Relaxed surfaces of KFeO2 (R3)

Miller indices refer to the conventional cell with roughly a = 9.1 Å, c = 8.8 Å. A slab's termination, or an adsorbate's site, needn't be the most stable one. Unless it was free, the lattice is the bulk crystal's, which may come from another functional.

A (10-11) slab (6 Fe, 6 K and 12 O atoms), relaxed in r2SCAN with the first 9 atoms held:
24
Lattice="6.0958 0 0 1.0169 6.0042 0 0 0 25.8297" pbc="T T F"
O 1.411 1.069 10.668
Fe 5.649 4.727 10.967
K 3.081 2.674 11.685
O 1.173 4.59 11.877
O 4.225 5.044 12.141
Fe 2.516 5.834 12.098
K 6.355 3.041 13.689
O 1.391 0.679 13.762
K 3.937 0.123 14.412
O 0.495 1.72 7.904
K 6.49 4.3 7.924
K 2.948 1.341 8.512
Fe 6.011 1.494 9.59
O 4.802 0.071 9.711
O 5.215 3.122 10.111
Fe 0.856 0.282 15.512
O 6.87 4.792 15.646
O 6.069 1.829 16.054
O 3.441 5.894 16.526
Fe 6.638 3.407 16.896
Fe 3.539 4.309 17.43
O 2.204 3.159 17.692
K 4.239 1.176 17.961
O 5.187 3.84 17.966

A (10-11) slab (12 Fe, 12 K and 24 O atoms), relaxed in r2SCAN with the first 12 atoms held:
48
Lattice="7.8642 0 0 0.0095 9.3081 0 0 0 27.3778" pbc="T T F"
K 6.091 2.493 12.966
O 3.557 3.154 13.039
K 2.164 7.147 12.966
O 7.494 7.808 13.039
K 1.489 1.569 13.689
K 5.425 6.223 13.689
Fe 3.582 3.767 14.819
Fe 7.519 8.421 14.819
O 7.183 0.939 14.888
O 3.255 5.593 14.888
O 5.325 3.36 15.369
O 1.397 8.014 15.369
K 5.912 7.899 8.162
O 6.96 2.98 9.119
O 5.283 5.557 9.087
O 3.189 7.704 9.072
Fe 5.367 3.775 9.242
Fe 1.516 8.377 9.335
O 1.403 0.85 9.357
K 0.639 5.095 9.549
O 7.834 7.54 9.89
O 3.995 3.004 10.112
Fe 0.136 1.865 10.198
Fe 4.07 6.497 10.176
K 4.03 0.58 10.504
O 6.787 0.762 11.091
O 2.848 5.482 11.107
O 5.096 7.561 11.303
O 1.071 2.991 11.368
Fe 2.801 3.674 11.442
Fe 6.841 8.243 11.381
O 6.08 7.637 15.685
O 2.334 2.878 15.876
Fe 6.285 1.952 16.139
Fe 2.437 6.615 16.198
K 2.583 0.531 16.898
K 6.618 5.468 16.865
O 1.427 5.332 17.2
O 5.257 0.862 17.264
O 7.334 2.983 17.295
Fe 1.248 3.481 17.303
Fe 5.37 8.263 17.345
O 3.628 7.461 17.372
K 4.248 3.256 18.067
O 1.859 2.516 18.643
O 6.627 7.84 18.57
K 7.373 1.054 19.038
K 1.127 6.998 19.068

A (2-1-13) slab (18 Fe, 18 K and 36 O atoms), relaxed in r2SCAN with the first 26 atoms held:
72
Lattice="6.0958 0 0 0.9918 14.4867 0 0 0 29.5462" pbc="T T F"
Fe 0.557 2.847 11.97
O 3.419 10.226 12.678
Fe 1.911 9.138 12.934
Fe 3.508 12.109 12.862
K 4.086 4.62 13.23
O 5.217 12.601 13.481
O 2.395 7.468 13.656
K 4.941 8.32 13.733
O 6.187 3.158 13.765
O 2.165 12.648 14.004
O 0.728 10.021 14.059
K 0.259 0.536 14.22
Fe 6.64 11.827 14.419
O 2.415 4.719 15.127
Fe 2.504 6.602 15.311
Fe 0.906 3.631 15.383
K 4.073 13.6 15.679
O 4.213 7.094 15.93
O 1.391 1.961 16.105
K 3.937 2.813 16.182
O 6.175 12.138 16.214
O 5.819 4.514 16.508
O 1.161 7.141 16.453
K 6.342 9.515 16.669
Fe 5.636 6.32 16.868
O 2.402 13.698 17.576
O 4.878 6.591 8.116
K 4.948 1.087 8.178
Fe 4.947 8.378 8.534
O 3.404 3.906 8.686
Fe 3.391 5.708 8.727
O 6.5 9.298 8.661
K 0.361 4.523 8.833
K 2.269 11.608 9.053
O 3.459 9.18 9.206
O 1.555 14.071 9.222
O 1.939 6.583 9.352
Fe 1.767 8.427 9.595
O 3.252 1.191 10.049
Fe 3.468 3.03 10.349
Fe 1.753 0.073 10.482
K 5.297 10.468 10.938
O 5.182 3.481 10.989
O 3.408 12.911 11.165
O 1.12 8.679 11.32
K 5.848 14.022 11.306
O 2.129 3.712 11.435
O 0.826 1.043 11.771
K 1.157 6.063 11.857
Fe 1.491 1.099 17.767
Fe 6.944 12.714 17.796
O 3.168 1.689 18.417
O 5.099 6.365 18.645
K 2.71 7.226 18.556
K 3.924 11.733 18.623
O 1.374 11.24 18.773
O 5.683 13.59 18.822
O 0.162 1.572 18.952
K 5.49 3.954 19.135
Fe 4.562 0.879 19.292
O 6.494 8.648 19.497
Fe 6.041 6.836 20.152
Fe 1.497 10.07 20.158
O 3.305 9.648 20.44
O 1.264 5.67 20.491
K 2.099 2.694 20.669
Fe 5.084 9.231 20.87
O 4.233 1.122 20.975
K 6.241 13.112 21.376
O 6.314 10.502 21.478
O 5.078 7.547 21.621
K 2.52 7.326 22.1

A (3-2-12) slab (30 Fe, 30 K and 60 O atoms), relaxed in r2SCAN with the first 36 atoms held:
120
Lattice="12.6856 0 0 4.8393 13.6904 0 0 0 27.4561" pbc="T T F"
Fe 6.025 2.22 11.79
Fe 14.788 9.065 11.79
O 6.274 0.4 12.204
O 15.036 7.245 12.204
O 7.623 5.387 12.761
O 16.386 12.233 12.761
O 11.869 3.637 13.125
O 7.946 10.482 13.125
O 5.659 3.198 13.325
O 14.422 10.043 13.325
K 11.474 1.014 13.398
K 7.551 7.859 13.398
O 2.183 4.396 13.461
K 10.211 5.618 13.536
O 4.727 6.14 13.526
O 10.946 11.241 13.461
K 6.288 12.463 13.536
O 13.49 12.986 13.526
Fe 2.848 6.161 13.645
Fe 11.61 13.006 13.645
K 3.409 2.056 13.749
K 12.172 8.902 13.749
Fe 6.131 4.928 13.779
Fe 14.894 11.773 13.779
Fe 13.341 3.677 14.281
Fe 9.418 10.522 14.281
O 0.904 1.857 14.695
O 9.666 8.702 14.695
O 6.177 -0.001 15.252
O 14.939 6.844 15.252
O 6.499 5.093 15.615
O 15.262 11.939 15.615
O 12.975 4.654 15.816
O 9.052 11.499 15.816
K 6.105 2.47 15.889
K 14.867 9.316 15.889
O 5.132 2.231 8.201
K 5.278 4.873 8.199
O 13.894 9.076 8.201
K 14.042 11.717 8.2
O 12.539 1.389 8.347
O 8.615 8.237 8.345
K 7.694 2.234 8.423
K 3.771 9.079 8.422
O 2.658 3.417 8.513
O 11.421 10.263 8.513
K 10.06 5.929 8.592
K 6.138 12.772 8.593
O 9.477 0.491 8.846
O 5.553 7.338 8.842
Fe 3.757 2.151 9.189
Fe 1.096 2.486 9.164
Fe 12.519 8.997 9.189
Fe 9.857 9.332 9.162
Fe 11.151 0.638 9.338
Fe 7.227 7.485 9.337
O 7.668 5.698 9.616
O 16.431 12.543 9.615
O 2.356 1.122 9.713
O 11.118 7.969 9.712
O 13.043 3.756 10.296
O 9.119 10.602 10.295
O 11.139 1.647 10.883
O 4.43 2.315 10.853
O 7.489 2.95 10.896
O 7.215 8.492 10.884
O 13.192 9.161 10.853
O 3.565 9.796 10.895
K 2.892 4.516 11.033
O 10.083 4.618 11.007
K 11.655 11.361 11.033
O 6.159 11.463 11.008
Fe 8.192 4.695 11.113
K 12.751 6.348 11.065
Fe 4.269 11.54 11.113
K 8.828 13.192 11.066
Fe 11.49 3.418 11.284
Fe 7.567 10.263 11.284
K 8.805 0.743 11.389
K 4.881 7.587 11.386
O 3.276 0.764 16.027
O 9.464 5.891 15.996
O 12.039 7.609 16.027
O 5.541 12.736 15.995
Fe 1.402 0.799 16.154
K 10.671 3.58 16.157
Fe 13.425 6.392 16.241
Fe 10.164 7.644 16.153
K 6.747 10.424 16.151
Fe 9.502 13.237 16.241
K 4.718 6.665 16.312
K 13.48 13.51 16.312
Fe 7.911 5.15 16.804
Fe 16.674 11.995 16.803
O 8.22 3.363 17.291
O 4.298 10.207 17.287
O 0.886 1.513 17.799
O 9.649 8.358 17.8
O 13.835 6.623 18.071
O 9.912 13.469 18.071
O 7.316 6.185 18.218
O 16.08 13.028 18.22
Fe 11.859 1.038 18.259
Fe 7.936 7.884 18.259
K 3.381 1.904 18.533
Fe 8.955 2.221 18.51
K 13.143 4.009 18.522
K 12.144 8.749 18.533
Fe 5.032 9.067 18.509
K 9.218 10.855 18.519
O 10.774 2.456 18.653
O 6.852 9.303 18.651
Fe 2.742 6.272 18.865
Fe 11.505 13.116 18.865
O 8.034 0.652 18.985
O 4.11 7.499 18.986
O 3.187 4.58 19.14
O 11.95 11.423 19.14
K 5.621 5.463 19.904
K 14.383 12.307 19.904
